CsNiS2 (Immm)

CsNiS2 was built from CsCoS2 (Immm; itself a constructed crystal) by replacing Co by Ni.

How was it computed?
r2SCAN: meta-GGA DFT (VASP), gave the structure
PBEsol: plane-wave DFT (VASP), relaxed for itself
PET-OMat-S: machine-learned potential, relaxed for itself

Computing times, on virtual CPUs of a shared Intel Xeon server
Method | k-points | One run
r2SCAN (VASP) | 9×9×9 | not given
r2SCAN (GPAW) | 9×9×9 | 19 min on 8 CPUs
PBEsol (VASP) | 9×9×9 | not given
TASK (VASP) | 9×9×9 | not given
HSE06 (VASP) | 5×5×5 | not given
PET-OMat-S | n/a | under 1 s on 1 CPU
PBEsol+DMFT (w2dynamics) | 6×6×6 | not given
One run is the wall time to compute the 8-atom cell from scratch, at fixed geometry with those k-points, plus any analysis of its bands, orbitals and charges, which differs between methods. DMFT's k-points and times are for primitive cells, which can have fewer atoms, and one run covers its bands and all the iterations of its loop.

The properties listed below are for a state with no moment on Ni. The formation energy's elemental references include the S8 molecule.

Where are the atoms?
The crystal is orthorhombic, Immm (No. 71), with a = 5.527 Å, b = 6.984 Å, c = 11.489 Å. Its sites are S 4g (0, 0.240, 0), 4j (1/2, 0, 0.1409); Ni 4e (0.243, 0, 0); Cs 4i (0, 0, 0.3221).

What does the calculation predict?
Formation energy (eV/atom): r2SCAN gives −0.777, PBEsol gives −0.661, PET-OMat-S gives −0.644
Volume per atom (Å³): r2SCAN gives 27.71, PBEsol gives 26.14, PET-OMat-S gives 28.31
Bulk modulus (GPa): PET-OMat-S gives 16

It has no band gap in r2SCAN. Dynamical mean-field theory (PBEsol+DMFT in w2dynamics; U = 8.5 eV and J = 0.93 eV on Ni d; a static U of 3 eV on S p) describes the paramagnet at 600 K. Such results depend on U and J, and some true Mott insulators stay metals. The paramagnet is a Fermi liquid. It has a mass enhancement of 1.2 and no large unscreened d moment.

What is known of its stability?
At 0 K, PET-OMat-S finds no imaginary vibration in a supercell of 64 atoms.